Relaxed point defects in BiAlB2O6 (C2)

Each is one defect in a periodic cell, named by the atoms that it adds and removes. Nearby atoms may have rearranged, and its site needn't be the most stable one. Unless it was free, the lattice is the bulk crystal's, which may come from another functional.

Bi in place of one O atom (Al8B16Bi9O47, charge +1), relaxed in r2SCAN:
80
Lattice="-5.7702 -5.4211 -6.4981 -5.7702 5.4211 -6.4981 9.2616 -5.4211 -6.8193" pbc="T T T"
O -0.582 -5.298 -15.903
O -4.379 -2.305 -15.779
O 0.868 -3.028 -15.28
O -2.776 -5.846 -15.206
B -1.615 -5.08 -15.066
O -6.567 -2.756 -15.05
O 1.091 -8.205 -15.038
B -5.364 -2.063 -14.914
O 2.044 -1.383 -14.141
O 2.113 -6.445 -13.959
O -1.647 -4.225 -13.985
O -5.324 -1.242 -13.808
Bi 3.162 -4.636 -13.573
Bi 3.371 -10.703 -13.434
Bi -0.27 -7.869 -13.186
Bi -0.358 -2.713 -13.237
Bi -7.741 -2.268 -13.097
O 1.092 -4.108 -12.429
O -2.628 -1.413 -12.342
B 4.86 -2.018 -11.53
O 2.142 -0.286 -11.442
B 1.093 0.646 -11.384
B 4.876 -7.855 -11.287
B 1.11 -5.002 -11.347
O -1.562 -3.156 -11.291
O 2.263 -5.726 -11.247
B -2.6 -2.218 -11.226
B -6.245 0.493 -11.156
O -5.047 -0.213 -11.033
O 3.838 -2.356 -10.72
O 0.084 -5.222 -10.506
O 3.864 -8.001 -10.447
O 0.214 0.568 -10.369
O -3.413 -2.236 -10.159
O -7.174 0.394 -10.195
Al 2.533 -1.399 -10.117
Al 2.677 -6.816 -9.942
Al -1.197 -4.241 -9.943
Al -1.135 1.531 -9.883
O 5.239 -4.833 -9.734
Al -8.64 1.169 -9.731
O 1.198 -2.36 -9.578
Al -4.693 -1.223 -9.595
O -2.519 -5.196 -9.408
O -2.393 0.536 -9.251
O -6.066 -2.107 -9.045
B 4.299 -4.825 -8.69
O 3.304 -5.783 -8.638
B 0.336 -2.305 -8.556
O -4.627 -5.768 -8.534
B -3.461 -5.007 -8.469
O -0.743 -3.222 -8.546
B -7.313 3.299 -8.475
B -3.318 0.779 -8.312
B -7.056 -1.918 -8.16
O -4.338 -0.19 -8.173
O 4.324 -3.949 -7.65
O -3.387 -4.181 -7.375
O 0.351 -1.509 -7.441
O -3.416 1.828 -7.439
Bi 1.67 0.078 -6.828
Bi 1.882 -5.304 -6.561
Bi -1.908 -2.847 -6.642
O 3.036 -1.31 -5.992
O -0.561 -4.262 -5.863
O 6.854 -3.899 -5.943
O -0.678 1.594 -5.903
O -4.451 4.219 -5.809
Bi -3.807 -0.24 -5.203
B 2.978 -2.172 -4.923
O 4.116 -2.997 -4.826
O 0.459 -0.149 -4.836
B -0.558 0.818 -4.782
O -3.421 -3.378 -4.688
O -3.147 2.801 -4.527
O 1.959 -2.34 -4.062
O -1.313 0.841 -3.664
Al 0.718 -1.28 -3.484
Al -2.69 1.753 -3.186
O -0.73 -2.13 -3.05

Bi in place of one O atom (Al8B16Bi9O47, charge -1), loosely relaxed in r2SCAN:
80
Lattice="-5.7702 -5.4211 -6.4981 -5.7702 5.4211 -6.4981 9.2616 -5.4211 -6.8193" pbc="T T T"
Al 0.434 -4.086 -16.739
O -0.438 -5.359 -15.861
O 0.988 -3.097 -15.369
O -2.609 -5.962 -15.057
O 1.181 -8.512 -15.042
B -1.433 -5.185 -14.965
O -6.541 -2.942 -14.853
B -5.647 -1.862 -14.892
O 2.017 -1.429 -14.175
O 2.231 -6.677 -14.048
O -1.433 -4.37 -13.858
O -5.512 -1.161 -13.722
Bi -0.35 -2.521 -13.565
Bi 3.402 -0.067 -13.22
Bi -3.88 -5.446 -13.125
Bi -0.088 -8.238 -13.029
Bi -7.746 -2.619 -12.872
O 1.164 -3.651 -12.608
O -2.731 -0.997 -12.488
B 1.062 -4.534 -11.577
O -1.619 -2.753 -11.46
B -2.721 -1.902 -11.464
O 2.205 -5.341 -11.43
B 4.907 -2.353 -11.388
B -6.489 0.717 -11.402
O 2.08 -0.738 -11.337
B 1.01 0.166 -11.329
O -5.286 0.025 -11.199
O 0.027 -4.742 -10.756
Bi 3.3 -8.651 -10.744
O -7.547 0.413 -10.645
O 3.97 -2.564 -10.459
O -3.66 -2.087 -10.512
O 0.35 0.39 -10.168
Al -1.282 -3.842 -10.109
Al 2.268 -6.397 -10.022
Al 6.5 -4.155 -9.9
Al 2.681 -1.589 -9.9
Al -4.95 -1.126 -9.901
Al -1.018 1.343 -9.698
O 0.745 -7.042 -9.541
O -2.584 -4.817 -9.521
O -6.285 -2.098 -9.394
O 5.172 -5.094 -9.313
O 1.43 -2.573 -9.271
O -6.094 2.979 -9.242
O -2.292 0.332 -9.127
O 2.903 -5.458 -8.671
O -0.818 -2.891 -8.685
B -3.425 -4.773 -8.458
B 4.12 -4.77 -8.532
B 0.403 -2.252 -8.478
O -4.501 -0.179 -8.474
O -4.444 -5.736 -8.397
B -7.146 3.141 -8.419
B -7.085 -2.095 -8.308
B -3.334 0.581 -8.318
O 4.106 -3.851 -7.515
O -3.393 -3.907 -7.396
O 0.441 -1.418 -7.387
O -3.387 1.456 -7.263
Bi 1.648 -5.013 -6.709
Bi -2.014 -2.401 -6.745
Bi -5.761 0.31 -6.556
O 6.489 -4.737 -6.071
O -0.647 -3.841 -5.971
O 3.198 -1.502 -5.835
O -0.643 1.245 -5.78
O -4.243 -0.984 -5.736
O -4.419 3.904 -5.655
B -4.271 -2.059 -4.914
O 4.306 -3.175 -4.658
O -3.079 -2.75 -4.724
B 3.216 -2.298 -4.719
O 0.564 -0.413 -4.674
B -0.552 0.439 -4.677
O -3.196 2.282 -4.48
O 2.305 -2.363 -3.738
O -1.414 0.347 -3.645
Al 0.957 -1.4 -3.247

Bi in place of one O atom (Al8B16Bi9O47, charge -3), loosely relaxed in r2SCAN:
80
Lattice="-5.7702 -5.4211 -6.4981 -5.7702 5.4211 -6.4981 9.2616 -5.4211 -6.8193" pbc="T T T"
Al 0.523 -3.906 -16.581
O -0.645 -4.982 -15.929
O 1.007 -2.89 -15.216
B -5.737 -2.101 -15.243
Bi -2.35 -2.018 -15.056
O 1.178 -8.406 -15.016
O -2.572 -5.814 -14.93
B -1.365 -5.066 -14.792
O 2.049 -6.402 -14.154
O -5.738 -1.197 -14.238
O 2.28 -1.405 -13.994
O -1.118 -4.567 -13.556
Bi 3.419 -5.021 -13.262
Bi 3.424 -10.654 -13.207
Bi -0.248 -8.126 -13.081
Bi -7.639 -2.455 -13.117
Bi -0.222 -2.41 -13.052
Bi -3.734 -5.24 -13.036
O 1.451 -3.879 -12.392
O -6.205 -3.832 -12.316
O -10.082 -1.112 -12.142
B 4.531 -7.729 -11.902
O -2.377 -0.71 -11.795
O 3.275 -8.248 -11.682
B 1.269 -4.723 -11.351
B 5.02 -1.988 -11.409
B 0.985 0.241 -11.408
Al 1.754 -7.411 -11.267
O 2.273 -5.722 -11.334
O -5.443 -0.254 -11.311
O 2.261 -0.339 -11.257
B -6.477 0.661 -11.335
O -1.618 -2.867 -11.195
B -2.586 -1.848 -11.085
O 4.058 -2.241 -10.503
O 0.281 -4.743 -10.436
O -7.416 0.605 -10.368
O -3.649 -2.13 -10.296
O 0.183 0.258 -10.326
Al 2.744 -1.346 -9.861
Al -4.959 -1.094 -9.854
Al -1.247 1.109 -9.886
O 0.799 -7.631 -9.844
Al -1.077 -3.871 -9.846
O 5.269 -4.976 -9.669
O -2.374 -4.866 -9.266
O 1.371 -2.223 -9.314
O -6.19 -2.118 -9.227
O -2.381 0.16 -9.004
B 4.208 -5.164 -8.881
O -0.926 2.296 -8.585
O -0.756 -2.755 -8.478
O -4.664 0.053 -8.523
O -4.445 -5.593 -8.376
B -3.358 -4.711 -8.358
B 0.443 -2.012 -8.371
B -7.112 -1.978 -8.264
B -3.414 0.599 -8.251
B -7.125 3.328 -8.347
O 3.481 -4.286 -8.194
O -3.412 -3.788 -7.344
O 0.515 -1.188 -7.28
O -3.341 1.453 -7.184
Bi 1.982 -5.446 -6.92
Bi -2.008 -2.398 -6.561
O 6.488 -4.688 -6.155
O -0.715 -3.873 -5.886
O -4.489 -1.219 -5.867
O 3.202 -1.356 -5.692
O 4.042 -3.294 -4.747
B 3.09 -2.284 -4.695
B -0.437 0.761 -4.725
O -3.581 -2.963 -4.633
O 0.67 -0.097 -4.635
O -3.066 2.689 -4.504
O -1.385 0.638 -3.786
O 2.182 -2.289 -3.697
Al 0.924 -1.189 -3.267
Al -2.722 1.555 -3.19
O -0.486 -2.095 -2.88

Bi in place of one O atom (Al8B16Bi9O47, charge +2, atomic moments summing to 0.8 μB), loosely relaxed in r2SCAN:
80
Lattice="-5.7702 -5.4211 -6.4981 -5.7702 5.4211 -6.4981 9.2616 -5.4211 -6.8193" pbc="T T T"
O -0.72 -4.765 -16.058
O 0.852 -2.625 -15.321
B -1.627 -4.728 -15.06
O 1.095 -8.606 -14.999
O -2.655 -5.677 -15.032
O -6.445 -3.2 -14.974
B -5.408 -2.261 -15.008
O 1.946 -6.657 -14.098
O 2.058 -1.053 -14.082
O -1.666 -3.862 -13.994
O -5.388 -1.426 -13.914
Bi -0.376 -2.432 -13.184
Bi -0.275 -8.119 -13.102
Bi -3.937 -5.391 -13.055
Bi -7.633 -2.678 -13.065
O 1.116 -4.014 -12.675
O -2.676 -1.326 -12.408
B 4.837 -7.383 -11.462
B 1.18 -4.809 -11.532
B 5.055 -2.084 -11.4
O 2.346 -5.55 -11.336
O -1.546 -2.974 -11.275
B -2.69 -2.163 -11.317
O 2.341 -0.347 -11.307
B 1.189 0.456 -11.33
B -6.429 0.669 -11.28
O -5.411 -0.284 -11.238
O 3.844 -7.677 -10.644
O 0.192 -4.985 -10.644
O -3.644 -2.306 -10.389
O 4.199 -2.196 -10.373
O 0.226 0.212 -10.419
O -7.367 0.709 -10.294
Al 2.518 -6.724 -10.018
Al -1.102 -4.082 -9.967
Al -4.964 -1.331 -9.875
Al 2.787 -1.331 -9.904
Al -1.087 1.174 -9.854
Al -8.754 1.685 -9.865
O 1.206 -7.71 -9.552
O 5.042 -4.954 -9.57
O -2.418 -5.021 -9.388
O 1.535 -2.405 -9.385
O -6.317 -2.217 -9.276
O -2.406 0.221 -9.276
O -6.161 3.156 -9.097
O 3.028 -5.779 -8.615
B 4.141 -4.928 -8.55
O -0.601 -3.06 -8.596
B 0.543 -2.233 -8.509
O -4.599 -0.209 -8.527
O -4.466 -5.646 -8.397
B -3.332 -4.826 -8.413
B -7.21 -2.181 -8.271
B -3.349 0.399 -8.343
B -7.218 3.539 -8.338
Bi -6.635 0.729 -7.641
O 4.208 -4.21 -7.396
O -3.268 -3.931 -7.377
O 0.476 -1.385 -7.427
O -3.163 1.046 -7.128
Bi -1.826 -2.499 -6.784
Bi 1.719 -5.339 -6.698
Bi -5.677 -5.238 -6.396
O -0.6 -3.941 -5.881
O 6.948 -4.049 -5.847
O 3.112 -1.5 -5.824
O -0.495 1.375 -5.724
O -4.33 4.061 -5.735
Bi -4.777 0.333 -5.4
O -3.315 -2.719 -4.794
O 4.236 -3.188 -4.706
B 3.141 -2.309 -4.71
O 0.502 -0.421 -4.658
B -0.58 0.465 -4.699
O -3.056 2.51 -4.519
O -1.586 0.311 -3.811
O 2.253 -2.381 -3.701
Al 0.953 -1.353 -3.219
Al -2.773 1.38 -3.153

Bi in place of one Al atom (Al7B16Bi9O48, charge +2), loosely relaxed in r2SCAN:
80
Lattice="-5.7702 -5.4211 -6.4981 -5.7702 5.4211 -6.4981 9.2616 -5.4211 -6.8193" pbc="T T T"
Al 0.481 -3.94 -16.589
O -0.868 -4.845 -16.027
O -4.524 -2.276 -15.88
O 0.834 -2.755 -15.318
O 0.927 -8.445 -15.149
O -2.881 -5.568 -15.066
B -1.807 -4.664 -15.081
O -6.454 -2.984 -14.895
B -5.441 -2.045 -14.838
O 2.194 -6.777 -14.094
O -1.846 -3.701 -14.105
O 2.091 -1.209 -14.115
O -5.4 -1.106 -13.884
Bi -0.403 -2.343 -13.35
Bi -0.127 -7.762 -13.133
Bi -4.141 -5.33 -13.099
O 0.953 -3.875 -12.768
Bi -4.158 0.229 -12.757
O 1.32 -9.108 -12.366
O -2.73 -1.354 -12.388
B 1.173 -4.575 -11.658
B 4.911 -7.47 -11.641
O 2.496 -5.12 -11.632
B -2.645 -2.277 -11.37
B 4.793 -2.239 -11.445
O 2.344 -0.148 -11.417
B 1.276 0.764 -11.396
O -1.461 -3.024 -11.335
O -5.486 -0.514 -11.089
B -6.537 0.432 -11.112
O 4.003 -7.696 -10.591
O 0.404 -4.986 -10.614
O -3.606 -2.548 -10.469
O 3.941 -2.209 -10.418
O 0.337 0.584 -10.45
O -7.478 0.407 -10.17
Bi 2.625 -6.33 -9.987
Al -1.037 -4.133 -10.005
Al 6.271 -4.134 -9.978
Al 2.614 -1.179 -9.992
Al -1.014 1.488 -9.891
Al -4.899 -1.626 -9.832
O 1.288 -2.208 -9.567
O -2.297 -5.182 -9.469
O -2.314 0.412 -9.488
O 4.831 -4.987 -9.364
O -6.187 -2.551 -9.191
O -6.173 2.969 -9.146
O -0.615 -3.18 -8.563
O -4.313 -0.509 -8.58
O -4.354 -5.885 -8.499
B -3.228 -5.053 -8.497
B 0.439 -2.239 -8.538
B -3.257 0.433 -8.548
O 2.737 -5.108 -8.352
B 4.065 -4.574 -8.318
B -7.15 -2.278 -8.293
B -7.199 3.326 -8.344
O -3.381 1.269 -7.455
O -3.195 -4.205 -7.412
O 0.435 -1.501 -7.375
O 4.294 -3.884 -7.205
Bi -5.638 0.214 -6.907
Bi -1.883 -2.711 -6.686
Bi -5.655 -5.317 -6.566
Bi -2.141 2.704 -6.475
O 3.148 -1.203 -5.866
O -4.394 -1.116 -5.782
O -4.46 3.924 -5.786
O -0.642 -4.142 -5.699
O -0.825 1.222 -5.748
O -3.34 -2.992 -4.767
B 3.177 -2.088 -4.817
O 4.406 -2.746 -4.663
O 0.325 -0.466 -4.666
B -0.799 0.368 -4.667
O -3.419 2.237 -4.602
O 2.151 -2.447 -4.014
O -1.732 0.237 -3.697
Al 0.872 -1.503 -3.333

Bi in place of one Al atom (Al7B16Bi9O48, charge +1, atomic moments summing to 0.9 μB), loosely relaxed in r2SCAN:
80
Lattice="-5.7702 -5.4211 -6.4981 -5.7702 5.4211 -6.4981 9.2616 -5.4211 -6.8193" pbc="T T T"
Al 0.481 -3.923 -16.599
O -0.841 -4.858 -16.013
O -4.572 -2.378 -15.814
O 0.817 -2.72 -15.345
O 0.937 -8.414 -15.142
O -2.876 -5.573 -15.072
B -1.8 -4.666 -15.09
O -6.539 -3.002 -14.848
B -5.473 -2.098 -14.816
O 2.21 -6.767 -14.085
O -1.856 -3.695 -14.125
O 2.085 -1.199 -14.122
O -5.447 -1.141 -13.863
Bi -0.415 -2.335 -13.362
Bi -0.107 -7.744 -13.117
Bi -4.14 -5.343 -13.112
O 0.93 -3.857 -12.805
Bi -4.169 0.224 -12.805
O 1.33 -9.107 -12.354
O -2.74 -1.345 -12.401
B 4.943 -7.529 -11.669
O 2.48 -5.122 -11.679
B 1.176 -4.586 -11.707
B -2.657 -2.26 -11.381
B 4.79 -2.258 -11.43
O 2.336 -0.153 -11.413
B 1.268 0.762 -11.391
O -1.471 -2.999 -11.342
O -5.5 -0.511 -11.085
B -6.544 0.434 -11.109
O 4.038 -7.809 -10.675
O 0.361 -4.979 -10.686
O -3.622 -2.535 -10.484
O 0.31 0.573 -10.466
O 3.945 -2.203 -10.4
O -7.478 0.414 -10.157
Bi 2.635 -6.408 -9.98
Al -1.036 -4.129 -10.038
Al 2.615 -1.18 -9.993
Al 6.269 -4.127 -9.943
Al -1.014 1.506 -9.88
Al -4.897 -1.598 -9.831
O 1.28 -2.198 -9.587
O -2.319 -5.153 -9.491
O -2.316 0.42 -9.502
O 4.872 -4.974 -9.286
O -6.168 -2.541 -9.179
O -6.179 2.986 -9.153
O -0.606 -3.196 -8.583
B 0.441 -2.256 -8.553
O -4.301 -0.503 -8.579
B -3.252 0.436 -8.552
O -4.36 -5.877 -8.501
B -3.239 -5.036 -8.509
B -7.213 3.341 -8.358
O 2.744 -5.065 -8.306
B 4.06 -4.562 -8.267
B -7.135 -2.261 -8.285
O -3.356 1.272 -7.455
O -3.205 -4.192 -7.422
O 0.453 -1.525 -7.384
O 4.322 -3.846 -7.165
Bi -5.625 0.203 -6.846
Bi -1.885 -2.707 -6.682
Bi -5.654 -5.347 -6.55
Bi -2.139 2.724 -6.473
O 3.154 -1.188 -5.856
O -4.336 -1.152 -5.804
O -4.477 3.9 -5.777
O -0.668 -4.144 -5.702
O -0.821 1.236 -5.735
O -3.255 -3.015 -4.813
B 3.191 -2.072 -4.804
O 0.328 -0.458 -4.664
B -0.79 0.387 -4.653
O 4.423 -2.711 -4.635
O -3.428 2.219 -4.582
O 2.156 -2.431 -4.012
O -1.712 0.268 -3.671
Al 0.871 -1.497 -3.334
